Relaxed surfaces of MnO2 (Pnma)

Miller indices refer to the conventional cell with roughly a = 17.9 Å, b = 2.9 Å, c = 4.4 Å. A slab's termination, or an adsorbate's site, needn't be the most stable one. Unless it was free, the lattice is the bulk crystal's, which may come from another functional.

A (301) slab (24 Mn and 48 O atoms, net moment 1.3 μB), relaxed in r2SCAN+rVV10:
72
Lattice="2.8499 0 0 0 22.2921 0 0 0 25.0198" pbc="T T F"
O 0.712 17.578 7.11
O 2.137 9.417 7.424
O 0.712 4.972 7.983
O 0.712 1.453 8.157
Mn 2.137 6.199 8.246
O 0.712 7.368 8.206
Mn 2.137 17.46 8.215
O 2.137 15.576 8.322
Mn 0.712 9.279 8.535
O 2.137 19.376 8.476
O 0.712 11.165 8.752
Mn 0.712 20.489 8.929
O 2.137 21.688 8.899
Mn 2.137 12.283 9.196
O 0.712 13.486 9.162
Mn 2.137 1.271 9.257
O 2.137 3.177 9.531
O 0.712 17.23 9.537
Mn 0.712 15.379 9.561
Mn 0.712 4.303 9.796
O 2.137 9.073 9.828
O 2.137 5.608 9.942
O 0.712 1.083 10.542
O 0.712 20.174 10.696
O 2.137 15.189 10.769
O 2.137 11.978 10.991
O 0.712 7.535 11.535
O 0.712 4.045 11.623
Mn 2.137 8.765 11.633
O 2.137 18.179 11.9
Mn 2.137 20.097 11.935
O 0.712 9.966 11.953
Mn 0.712 11.801 12.199
O 2.137 21.909 12.197
Mn 0.712 0.838 12.367
O 0.712 13.675 12.441
O 2.137 2.031 12.579
Mn 2.137 14.868 12.653
Mn 2.137 3.905 12.821
O 0.712 16.09 12.823
O 2.137 5.74 13.067
Mn 0.712 17.902 13.085
O 0.712 19.819 13.12
Mn 0.712 6.942 13.387
O 2.137 11.661 13.397
O 2.137 8.171 13.484
O 0.712 3.728 14.029
O 0.712 0.517 14.251
O 2.137 17.824 14.324
O 2.137 14.624 14.477
O 0.712 10.098 15.078
O 0.712 6.633 15.192
Mn 2.137 11.404 15.224
Mn 2.137 0.327 15.459
O 0.712 12.529 15.488
O 2.137 20.769 15.483
Mn 0.712 3.423 15.824
Mn 0.712 14.435 15.763
O 2.137 2.22 15.858
O 0.712 16.31 16.121
Mn 2.137 17.51 16.091
O 2.137 4.541 16.267
Mn 2.137 6.427 16.485
O 0.712 18.622 16.544
O 0.712 0.13 16.698
O 2.137 8.338 16.814
Mn 0.712 9.507 16.774
Mn 0.712 20.538 16.805
O 2.137 14.254 16.863
O 2.137 10.734 17.037
O 0.712 6.289 17.596
O 2.137 20.421 17.91

A (201) slab (24 Mn and 48 O atoms, net moment 1.5 μB), relaxed in r2SCAN+rVV10 with the first 31 atoms held:
72
Lattice="2.8499 0 0 0 19.992 0 0 0 27.9639" pbc="T T F"
Mn 2.137 8.824 11.426
O 2.137 15.311 11.706
Mn 2.137 3.832 11.759
O 0.712 9.948 11.885
O 2.137 5.619 12.325
O 0.712 0.257 12.504
Mn 0.712 11.735 12.451
Mn 0.712 6.744 12.784
O 0.712 3.454 12.908
O 2.137 7.945 13.113
O 0.712 13.527 13.065
O 2.137 18.054 13.341
Mn 2.137 14.668 13.467
O 2.137 11.364 13.61
Mn 2.137 19.925 13.675
O 0.712 15.812 13.881
O 2.137 1.701 14.288
Mn 0.712 17.58 14.493
O 0.712 6.149 14.558
Mn 0.712 2.845 14.702
O 0.712 19.452 14.827
O 2.137 3.986 15.104
O 0.712 9.568 15.056
O 2.137 14.059 15.26
Mn 2.137 10.769 15.384
Mn 2.137 5.778 15.717
O 2.137 17.257 15.664
O 0.712 11.894 15.843
O 2.137 7.565 16.283
Mn 0.712 13.681 16.409
O 0.712 2.203 16.462
O 0.712 5.714 7.144
O 2.137 10.198 7.391
Mn 2.137 6.852 7.638
O 0.712 8.037 7.801
O 2.137 3.662 8.385
Mn 0.712 9.829 8.445
O 0.712 18.296 8.508
Mn 0.712 4.684 8.803
O 0.712 11.692 8.993
O 2.137 6.01 9.191
O 2.137 16.123 9.362
Mn 2.137 12.72 9.602
Mn 2.137 18.008 9.578
O 2.137 9.428 9.686
O 0.712 13.913 9.795
O 2.137 19.859 10.142
Mn 0.712 15.717 10.539
O 0.712 4.193 10.609
Mn 0.712 0.878 10.793
O 0.712 17.54 10.845
O 2.137 2.065 11.035
O 0.712 7.617 11.107
O 2.137 12.129 11.287
Mn 0.712 8.688 16.761
O 0.712 5.401 16.875
O 2.137 9.899 17.075
O 0.712 15.475 17.142
O 2.137 19.972 17.318
Mn 2.137 16.646 17.356
O 2.137 13.345 17.49
Mn 2.137 1.795 17.634
O 0.712 17.665 18.001
O 2.137 3.583 18.423
O 0.712 8.091 18.508
Mn 0.712 4.759 18.613
Mn 0.712 19.497 18.585
O 0.712 1.389 18.806
O 2.137 5.805 19.301
Mn 2.137 7.584 19.694
O 2.137 19.202 19.654
O 0.712 7.549 20.802

A (101) slab (24 Mn and 48 O atoms, net moment 0.8 μB), relaxed in r2SCAN+rVV10:
72
Lattice="2.8499 0 0 0 18.475 0 0 0 31.1248" pbc="T T F"
O 2.137 5.244 7.113
Mn 0.712 4.96 8.189
O 0.712 6.611 8.969
O 2.137 4.218 9.231
Mn 2.137 7.483 9.86
O 0.712 13.174 10.046
O 0.712 2.152 10.238
O 0.712 8.605 10.265
O 2.137 10.858 10.364
Mn 2.137 3.248 10.829
Mn 2.137 12.643 11.018
O 2.137 18.423 11.081
O 2.137 6.5 11.417
Mn 0.712 10.192 11.41
O 0.712 4.273 11.522
Mn 0.712 0.901 11.684
O 2.137 14.31 11.997
O 0.712 11.885 12.138
O 2.137 2.067 12.281
O 2.137 9.519 12.448
Mn 0.712 5.852 12.468
Mn 0.712 15.167 12.838
O 2.137 16.294 13.288
O 0.712 0.011 13.36
O 0.712 7.502 13.442
O 2.137 5.269 13.505
Mn 2.137 8.539 14.048
O 0.712 14.197 14.37
Mn 2.137 17.86 14.385
O 0.712 3.206 14.546
O 0.712 9.591 14.693
O 2.137 11.887 14.676
Mn 2.137 4.313 15.12
O 2.137 0.986 15.353
O 0.712 17.187 15.415
Mn 2.137 13.63 15.469
O 2.137 7.605 15.71
Mn 0.712 11.162 15.656
O 0.712 5.331 15.772
Mn 0.712 2.004 16.005
O 0.712 12.905 16.449
O 2.137 15.201 16.432
O 2.137 3.111 16.579
Mn 0.712 6.932 16.74
O 2.137 10.595 16.755
Mn 0.712 16.253 17.077
O 0.712 1.048 17.62
O 2.137 17.29 17.683
O 2.137 6.306 17.764
O 0.712 8.498 17.837
Mn 2.137 9.626 18.287
Mn 2.137 0.465 18.657
O 0.712 15.273 18.677
O 0.712 4.25 18.844
O 2.137 12.907 18.987
O 0.712 10.482 19.128
Mn 2.137 5.417 19.441
O 2.137 2.045 19.603
Mn 2.137 14.6 19.715
O 0.712 18.292 19.707
O 0.712 6.369 20.044
Mn 0.712 12.149 20.107
Mn 0.712 3.069 20.295
O 0.712 13.934 20.761
O 2.137 4.165 20.887
O 2.137 16.187 20.86
O 2.137 11.618 21.079
Mn 0.712 17.309 21.265
O 0.712 2.1 21.894
O 2.137 18.181 22.156
Mn 2.137 1.357 22.936
O 0.712 1.073 24.012

A (001) slab (24 Mn and 48 O atoms), relaxed in r2SCAN+rVV10:
72
Lattice="2.8499 0 0 0 17.9408 0 0 0 31.747" pbc="T T F"
O 2.137 3.96 7.063
Mn 0.712 3.457 8.054
O 2.137 2.514 8.92
O 0.712 4.899 9.169
O 0.712 0.279 9.364
O 2.137 15.882 9.585
Mn 2.137 1.181 10.226
Mn 2.137 5.543 10.238
Mn 0.712 16.638 10.406
O 0.712 6.545 10.89
O 0.712 1.996 11.152
O 2.137 17.591 11.317
O 2.137 4.206 11.53
O 2.137 8.725 11.546
O 0.712 15.251 11.77
O 0.712 11.056 11.865
Mn 0.712 3.349 12.408
Mn 0.712 7.806 12.378
Mn 2.137 10.277 12.668
Mn 2.137 14.638 12.799
O 2.137 6.9 13.221
O 2.137 2.542 13.294
O 0.712 9.246 13.523
O 0.712 13.653 13.507
O 0.712 4.722 13.735
O 0.712 0.296 13.829
O 2.137 11.531 14.086
O 2.137 15.924 14.058
Mn 2.137 1.251 14.628
Mn 2.137 5.597 14.564
Mn 0.712 12.385 14.933
Mn 0.712 16.745 14.996
O 0.712 6.468 15.433
O 0.712 2.076 15.505
O 2.137 13.272 15.779
O 2.137 17.669 15.789
O 2.137 4.302 15.968
O 2.137 8.698 15.959
O 0.712 11.047 16.242
O 0.712 15.438 16.314
Mn 0.712 3.414 16.815
Mn 0.712 7.775 16.752
Mn 2.137 10.222 17.12
Mn 2.137 14.568 17.183
O 2.137 2.56 17.661
O 2.137 6.954 17.689
O 0.712 9.267 17.919
O 0.712 13.693 18.013
O 0.712 0.275 18.224
O 0.712 4.683 18.24
O 2.137 11.513 18.453
O 2.137 15.87 18.527
Mn 2.137 5.667 18.949
Mn 2.137 1.306 19.08
Mn 0.712 12.32 19.339
Mn 0.712 16.776 19.37
O 0.712 2.085 19.882
O 0.712 6.281 19.977
O 2.137 13.176 20.217
O 2.137 17.695 20.202
O 2.137 8.621 20.43
O 0.712 10.967 20.596
O 0.712 15.515 20.858
Mn 0.712 7.668 21.341
Mn 2.137 10.152 21.521
Mn 2.137 14.513 21.51
O 2.137 6.911 22.162
O 0.712 9.249 22.384
O 0.712 13.87 22.579
O 2.137 11.485 22.827
Mn 0.712 12.428 23.694
O 2.137 12.93 24.685

A (100) slab (8 Mn and 16 O atoms), relaxed in r2SCAN+rVV10:
24
Lattice="2.8499 0 0 0 4.4104 0 0 0 31.7299" pbc="T T F"
O 2.137 0.837 7.106
Mn 0.712 0.192 8.016
O 2.137 3.53 8.728
O 0.712 1.357 9.379
Mn 2.137 2.344 10.125
O 0.712 3.193 11.021
O 2.137 1.269 11.712
Mn 0.712 2.118 12.61
O 2.137 3.057 13.39
O 0.712 0.818 13.949
Mn 2.137 4.329 14.77
O 0.712 3.447 15.597
O 2.137 1.241 16.131
Mn 0.712 2.124 16.958
O 2.137 3.023 17.779
O 0.712 0.852 18.338
Mn 2.137 4.324 19.118
O 0.712 3.474 20.016
O 2.137 0.988 20.706
Mn 0.712 0.14 21.603
O 2.137 3.563 22.349
O 0.712 1.325 23
Mn 2.137 2.398 23.712
O 0.712 3.042 24.622

A (301) slab (40 Mn and 80 O atoms, net moment 1 μB), relaxed in r2SCAN+rVV10 with the first 48 atoms held:
120
Lattice="2.8499 0 0 0 22.2921 0 0 0 32.1189" pbc="T T F"
O 2.137 2.031 12.585
Mn 2.137 14.87 12.627
O 0.712 16.069 12.832
Mn 2.137 3.903 12.871
O 2.137 5.762 13.111
Mn 0.712 17.918 13.12
O 0.712 19.819 13.117
Mn 0.712 6.95 13.363
O 2.137 11.644 13.356
O 2.137 8.191 13.473
O 0.712 3.735 14.069
O 0.712 0.517 14.239
O 2.137 17.807 14.33
O 2.137 14.589 14.501
O 0.712 10.133 15.097
O 0.712 6.68 15.214
Mn 2.137 11.374 15.207
Mn 2.137 0.406 15.449
O 0.712 12.562 15.459
O 2.137 20.797 15.452
O 2.137 2.255 15.738
Mn 0.712 14.421 15.699
Mn 0.712 3.454 15.942
O 0.712 16.293 15.984
O 2.137 4.649 16.135
Mn 2.137 17.488 16.177
Mn 2.137 6.521 16.42
O 0.712 18.687 16.381
O 0.712 0.145 16.667
O 2.137 8.38 16.66
Mn 0.712 20.535 16.67
Mn 0.712 9.568 16.912
O 2.137 14.262 16.905
O 2.137 10.809 17.022
O 0.712 6.352 17.618
O 0.712 3.134 17.789
O 2.137 20.425 17.88
O 2.137 17.207 18.05
O 0.712 12.751 18.646
O 0.712 9.298 18.763
Mn 2.137 13.991 18.756
O 2.137 1.123 19.002
Mn 2.137 3.024 18.998
O 0.712 15.18 19.008
Mn 0.712 17.038 19.248
O 2.137 4.872 19.287
Mn 0.712 6.072 19.491
O 0.712 18.911 19.533
O 0.712 17.574 7.12
O 2.137 9.4 7.409
O 0.712 4.954 8.006
O 0.712 1.464 8.157
O 0.712 7.35 8.2
Mn 2.137 17.464 8.225
Mn 2.137 6.178 8.255
O 2.137 15.568 8.332
Mn 0.712 9.26 8.517
O 2.137 19.376 8.482
O 0.712 11.152 8.736
Mn 0.712 20.492 8.929
O 2.137 21.691 8.894
O 0.712 13.476 9.145
Mn 2.137 12.272 9.177
Mn 2.137 1.279 9.257
O 0.712 17.217 9.55
O 2.137 3.176 9.562
Mn 0.712 15.373 9.558
Mn 0.712 4.301 9.833
O 2.137 9.051 9.815
O 2.137 5.609 9.96
O 0.712 1.081 10.538
O 0.712 20.175 10.689
O 2.137 15.175 10.78
O 2.137 11.982 10.963
O 0.712 7.518 11.539
Mn 2.137 8.765 11.617
O 0.712 4.063 11.654
O 0.712 9.959 11.915
O 2.137 18.187 11.908
Mn 2.137 20.086 11.929
Mn 0.712 11.795 12.18
O 2.137 21.91 12.191
Mn 0.712 0.84 12.356
O 0.712 13.669 12.446
O 2.137 7.273 19.673
Mn 2.137 20.102 19.763
Mn 2.137 9.146 19.939
O 0.712 21.324 19.928
Mn 0.712 0.855 20.189
O 0.712 2.755 20.211
O 2.137 10.983 20.204
Mn 0.712 12.177 20.502
O 2.137 16.878 20.465
O 2.137 13.424 20.58
O 0.712 8.96 21.156
O 0.712 5.767 21.339
O 2.137 0.767 21.43
O 2.137 19.861 21.581
O 0.712 15.333 22.159
O 0.712 11.891 22.304
Mn 2.137 16.641 22.286
O 2.137 3.725 22.569
Mn 2.137 5.569 22.561
O 0.712 17.766 22.557
Mn 0.712 8.67 22.941
Mn 0.712 19.663 22.862
O 2.137 7.466 22.974
Mn 2.137 0.45 23.19
O 0.712 21.543 23.224
O 2.137 9.789 23.383
O 0.712 1.566 23.637
Mn 2.137 11.681 23.601
O 0.712 5.374 23.786
Mn 0.712 3.478 23.894
O 2.137 13.591 23.919
Mn 0.712 14.763 23.863
O 2.137 19.477 23.962
O 2.137 15.988 24.113
O 0.712 11.542 24.71
O 2.137 3.368 24.999
